Relaxed structures: amorphous Co78Si12P10

A learned potential made each cell by melting and quenching, and DFT then relaxed it at 0 K.

A cell of the glass, with its volume free (78 Co, 10 P and 12 Si atoms), relaxed in r2SCAN:
100
Lattice="10.2851 0 0 0 10.2851 0 0 0 10.2851" pbc="T T T"
Co 4.824 1.026 0.248
Co 8.41 6.221 0.306
Co 9.27 10.072 0.388
Co 0.944 1.289 0.537
Co 2.22 3.709 0.486
Co 8.756 2.259 0.795
Co 2.061 7.227 1.024
P 6.63 2.031 1.093
Co 7.171 4.277 1.057
Si 0.958 9.225 1.055
Co 5.689 9.213 1.053
Co 4.813 3.217 1.229
Co 3.894 5.487 1.246
P 8.251 8.286 1.236
Co 9.59 4.489 1.446
Co 6.275 6.693 1.359
Co 3.193 9.74 1.392
Si 2.921 1.847 1.513
P 4.127 7.699 1.585
Co 7.567 0.233 1.927
Co 10.081 6.981 1.995
Si 1.603 5.257 2.076
Si 9.66 1.162 2.531
Co 0.873 2.99 2.679
Co 7.958 5.727 2.76
Co 9.679 9.208 2.831
Co 1.524 0.436 2.902
Si 5.433 4.643 2.859
Co 3.202 3.752 3.1
Co 4.155 1.078 3.236
Co 6.438 2.186 3.238
Co 8.565 3.228 3.172
Co 7.365 8.292 3.191
Co 3.413 6.454 3.313
Co 1.876 8.39 3.268
Co 4.503 8.74 3.44
P 6.081 10.194 3.476
Co 10.223 5.143 3.699
Co 5.865 6.61 3.888
Co 8.12 0.415 4.325
Si 2.289 1.933 4.37
Co 0.012 7.457 4.391
Si 4.815 2.816 4.645
P 1.821 5.84 4.603
Co 10.103 1.948 4.683
Co 6.741 4.306 4.692
Co 8.153 6.433 4.991
Co 0.533 9.869 4.979
Co 2.965 10.008 4.978
Co 4.17 4.901 5.147
P 9.05 4.115 5.168
Co 1.429 3.794 5.332
Co 6.334 8.595 5.318
Si 8.634 8.75 5.26
Co 5.735 0.869 5.458
Co 7.684 2.339 5.494
Co 4.205 7.358 5.482
Co 1.899 7.811 5.706
Si 6.142 5.996 6.139
Co 10.222 5.809 6.243
Co 1.371 1.385 6.411
P 4.604 9.387 6.502
Co 9.301 0.598 6.57
Co 2.461 5.66 6.726
Co 5.511 3.194 6.807
Si 3.09 3.426 6.868
Co 10.21 8.521 6.933
Co 9.805 2.99 7.003
Co 7.851 4.639 6.996
Co 3.765 1.191 7.145
Co 8.056 7.556 7.233
Co 2.336 9.553 7.252
Co 6.762 9.934 7.381
Co 5.764 7.667 7.625
Co 7.626 2.085 7.715
Co 4.617 5.292 7.683
Co 3.478 7.551 7.739
Co 1.065 4.44 8.117
Co 1.229 7.058 8.135
P 5.538 1.396 8.329
Si 9.324 6.017 8.359
Co 1.611 2.185 8.497
Si 8.722 9.613 8.452
Co 0.692 10.067 8.752
Co 9.474 1.549 8.942
Co 6.82 5.787 8.894
Co 4.806 9.487 8.916
Co 3.895 3.002 8.985
Co 8.656 4.059 9.31
Co 2.848 5.688 9.284
Co 2.859 0.543 9.43
Co 6.381 3.12 9.42
Co 2.462 8.543 9.518
Co 7.101 8.242 9.58
Co 7.101 0.555 9.736
Co 9.943 7.911 9.683
P 4.997 4.777 9.835
Co 4.803 7.165 9.765
P 0.258 3.238 9.976
Co 0.563 5.625 10.134

A cell of the glass, with its volume free (78 Co, 10 P and 12 Si atoms), relaxed in r2SCAN:
100
Lattice="10.3073 0 0 0 10.3073 0 0 0 10.3073" pbc="T T T"
Co 6.486 0.154 0.099
Si 1.483 6.705 0.13
Co 4.795 3.659 0.237
Co 7.233 2.604 0.399
Co 2.959 1.716 0.565
P 7.367 7.143 0.582
Co 8.314 9.055 0.607
Co 5.574 5.912 0.696
Co 8.117 4.997 0.786
Co 3.007 5.204 0.778
P 2.327 9.883 0.836
Co 0.496 8.602 0.888
Co 3.755 7.628 0.977
Co 0.47 0.79 1.083
P 1.616 3.45 1.107
P 8.545 0.983 1.269
Co 9.675 3.128 1.251
Co 5.379 1.772 1.713
Co 0.063 5.419 1.742
Co 4.344 9.961 1.82
Co 6.115 4.038 2.217
Co 5.936 8.12 2.203
Co 3.797 3.348 2.376
Co 2.022 6.926 2.383
Co 8.637 7.188 2.404
Co 6.895 0.115 2.453
Co 1.655 2.041 2.745
Co 9.314 9.659 2.709
Co 7.696 2.443 2.783
Co 4.393 5.863 2.864
Co 1.831 9.62 2.877
Si 6.682 6.156 2.951
Co 2.079 4.711 3.141
P 0.306 8.028 3.099
Co 8.42 4.696 3.225
Co 9.73 1.571 3.278
Si 3.767 8.304 3.411
Si 3.63 1.182 3.476
Co 0.111 3.692 3.813
Si 7.404 8.625 3.866
Co 5.688 2.142 4.009
Co 10.296 6.064 4.058
Co 5.337 9.909 4.143
Co 6.18 4.761 4.616
Co 8.145 0.457 4.663
Co 3.862 3.816 4.696
Co 1.759 7.702 4.712
Co 0.429 0.077 4.759
P 3.428 6.093 4.79
Co 5.426 7.311 4.831
Co 1.87 2.373 4.989
Co 7.817 2.945 5.037
Co 8.026 6.479 5.014
Co 9.435 8.44 5.043
Co 2.723 10.05 5.137
Co 1.649 4.892 5.48
Co 9.867 2.126 5.612
Co 9.352 4.6 5.732
P 5.667 3.152 6.016
Co 6.459 1.001 6.117
Co 4.019 1.437 6.055
Co 7.054 8.843 6.124
Si 4.687 9.272 6.115
Co 0.336 6.526 6.454
Si 0.946 8.942 6.542
Co 4.688 5.361 6.581
P 6.686 6.59 6.693
Co 3.026 7.269 6.708
Co 1.312 1.079 6.925
Co 2.846 3.4 6.907
Co 8.961 10.297 6.886
Co 7.198 4.487 7.04
Co 0.535 3.818 7.4
Co 8.931 7.772 7.438
Co 2.942 9.512 7.591
P 9.54 1.993 7.743
Co 5.231 7.806 7.712
Co 5.33 0.174 7.97
Co 5.002 3.123 8.014
Co 2.127 5.538 8.047
Si 9.315 5.543 8.15
Co 7.187 1.793 8.272
Co 3.097 1.488 8.372
Co 1.019 7.798 8.52
Co 7.366 9.333 8.47
Co 7.133 6.421 8.83
Co 4.494 5.626 8.94
Si 3.293 7.678 9.018
Co 8.841 3.535 9.12
Si 2.892 3.69 9.24
P 9.632 9.022 9.16
Co 1.286 10.227 9.213
Si 6.571 4.278 9.276
Co 0.838 2.266 9.384
Co 9.044 0.784 9.485
Si 5.041 1.637 9.713
Co 0.628 4.676 9.789
Co 3.927 9.858 9.757
Co 9.417 6.904 10.025
Co 5.688 8.275 9.975

A cell of the glass, with its volume free (78 Co, 10 P and 12 Si atoms), relaxed in r2SCAN:
100
Lattice="10.3003 0 0 0 10.3003 0 0 0 10.3003" pbc="T T T"
Co 9.005 1.022 0.02
Co 5.76 7.734 0.043
Co 5.488 3.151 0.259
Si 0.991 7.014 0.297
Co 3.424 7.7 0.437
Co 7.028 9.683 0.39
P 3.385 3.99 0.46
Co 1.093 4.56 0.544
Co 7.183 5.714 0.499
Co 2.569 10.08 0.601
P 6.767 1.426 0.904
Co 8.023 3.35 0.865
Co 9.196 7.137 1.419
Co 2.307 2.298 1.515
Co 10.242 2.696 1.455
Co 2.916 5.752 1.546
Si 0.516 0.467 1.596
Co 4.56 1.133 1.585
Co 4.75 9.104 1.781
Si 9.465 4.865 1.923
Co 1.123 8.552 2.013
Co 8.933 9.387 2.019
P 6.27 4.494 2.073
Co 7.034 7.987 2.104
Co 5.199 6.493 2.191
Co 8.574 1.344 2.397
Co 0.855 6.276 2.52
Co 4.144 3.731 2.608
Co 6.309 2.488 2.716
Co 6.675 10.221 2.931
Co 2.508 0.259 2.96
Co 3.148 7.772 2.971
Co 1.366 3.989 3.052
Co 7.702 5.912 3.057
Co 0.472 1.604 3.623
Co 8.938 3.353 3.595
P 2.961 5.581 3.701
Si 4.622 0.492 3.798
Co 9.439 7.7 3.808
Co 5.213 8.323 4.044
Si 0.728 9.51 4.013
Co 2.8 2.458 4.215
Co 9.947 5.371 4.336
Co 8.83 10.171 4.385
Si 7.412 1.676 4.518
Co 6.943 4.118 4.542
Co 1.436 7.313 4.524
P 5.865 6.204 4.584
Si 7.429 8.419 4.623
Co 5.19 2.512 4.851
Co 3.108 9.283 4.874
Co 4.367 4.635 5.103
Si 0.565 3.315 5.208
Co 7.968 6.276 5.484
Co 6.159 10.203 5.461
Co 1.978 4.985 5.554
Co 1.377 0.725 5.714
Co 9.346 1.763 5.74
Co 3.648 7.027 5.676
Co 3.819 1.043 5.966
Si 9.828 9.039 6.094
Co 10.242 6.658 6.229
Co 8.816 4.077 6.269
Co 5.896 7.594 6.386
Co 6.853 2.415 6.624
Co 6.226 4.816 6.639
Co 1.712 8.651 6.62
Si 2.755 3.004 6.653
Co 8.093 0.162 6.967
Co 4.11 9.194 7.031
P 2.035 6.538 7.184
Co 8.166 7.977 7.182
P 5.507 0.653 7.397
Co 0.643 2.277 7.447
Co 3.817 5.01 7.49
Si 8.7 5.873 7.771
P 8.725 2.197 7.871
Co 0.635 4.782 7.933
Co 2.545 0.663 7.974
Co 4.562 2.495 8.006
Co 0.246 10.152 8.038
Co 6.349 9.065 8.254
Co 6.513 6.382 8.445
Co 4.287 7.353 8.378
Co 0.206 7.421 8.458
Co 7.735 4.027 8.654
P 5.612 4.25 8.674
P 8.479 9.64 8.939
Co 6.914 1.347 8.966
Co 2.232 3.281 9.012
Co 2.223 8.716 8.97
Co 2.411 5.902 9.255
Co 9.943 3.178 9.467
Co 4.502 9.75 9.581
Co 8.183 7.627 9.67
Co 1.067 1.305 9.787
Si 3.622 1.646 9.883
Co 9.415 5.481 9.91
Co 4.706 5.647 10.079
Co 0.031 9.151 10.229

A cell of the glass, with its volume free (78 Co, 10 P and 12 Si atoms), relaxed in r2SCAN:
100
Lattice="10.2953 0 0 0 10.2953 0 0 0 10.2953" pbc="T T T"
Co 3.599 1.592 0.05
Co 9.68 5.096 0.042
Co 4.448 3.948 0.119
Co 9.221 7.575 0.075
Co 8.31 1.847 0.219
Co 0.923 8.936 0.28
Co 1.751 5.062 0.487
Si 10.099 0.568 0.716
Co 5.545 10.29 0.713
Co 0.321 2.782 0.897
Co 8.031 9.834 0.976
Co 7.397 6.097 1.168
Co 2.716 7.44 1.268
Co 4.952 6.139 1.405
Co 1.922 0.732 1.649
Co 8.619 3.693 1.727
Co 6.266 3.977 1.738
Co 2.579 3.188 1.809
Co 0.444 6.897 1.827
Co 4.65 2.008 1.932
Co 6.132 8.271 2.01
Co 6.892 1.639 2.084
Co 3.786 9.446 2.089
P 8.61 7.831 2.211
Si 0.53 4.565 2.439
Co 10.24 9.414 2.536
Co 9.085 1.421 2.64
P 4.253 4.295 2.589
Co 2.511 5.664 2.885
Co 8.838 5.696 2.987
Si 0.948 2.194 3.07
Co 4.241 7.3 3.304
Co 5.555 0.236 3.375
Co 1.798 8.006 3.4
Co 7.852 9.553 3.379
Co 6.294 5.902 3.465
P 1.841 10.187 3.66
Co 3.255 1.615 3.828
Si 7.549 3.708 3.754
Co 5.443 3.046 4.003
Co 9.707 3.391 4.218
P 6.056 8.464 4.183
Co 2.036 3.697 4.525
Co 9.701 7.9 4.456
Co 3.755 9.32 4.499
Si 9.564 0.15 4.625
Co 4.069 5.156 4.64
Co 0.631 5.848 4.558
Co 7.428 1.307 4.727
P 4.989 1.346 5.213
Co 1.128 1.458 5.193
Co 8.421 5.483 5.243
Co 2.725 7.038 5.206
Co 6.179 4.754 5.547
Co 5.154 7.201 5.735
Co 7.655 8.031 5.73
Co 1.633 9.245 5.663
Co 5.658 9.728 5.981
Co 4.003 3.182 6.141
Co 7.719 3.15 6.093
Si 0.052 3.991 6.244
Co 2.2 5.094 6.38
Co 3.289 0.743 6.533
Co 9.416 1.628 6.539
Co 9.746 9.232 6.591
P 3.713 8.803 6.705
P 4.597 5.36 6.872
Co 9.375 6.616 6.895
Co 1.196 7.232 6.923
Si 7.713 10.256 6.869
Co 5.952 1.575 7.172
Co 6.958 6.24 7.206
Si 0.982 0.576 7.348
Co 1.77 2.741 7.283
Co 8.635 4.526 7.791
Co 3.549 6.965 7.845
Co 5.937 3.908 7.944
Co 5.774 8.242 7.972
Co 8.137 8.265 8.137
Co 2.2 9.156 8.222
Si 4.046 2.345 8.29
Si 7.779 2.252 8.312
Co 0.746 4.957 8.307
Co 3.254 4.527 8.425
Co 4.593 0.013 8.607
P 0.052 8.395 8.591
Co 9.342 0.121 8.823
Co 9.982 2.741 8.815
Co 6.939 0.003 9.081
P 7.964 6.182 9.186
Co 5.686 5.969 9.301
Co 1.486 6.921 9.366
Co 1.393 0.971 9.481
Si 1.964 3.103 9.65
Co 5.909 2.095 9.843
Co 7.357 4.09 9.936
P 3.539 6.132 9.944
Co 4.554 8.131 10.068
Co 6.84 8.127 10.104
Si 3.007 9.751 10.258
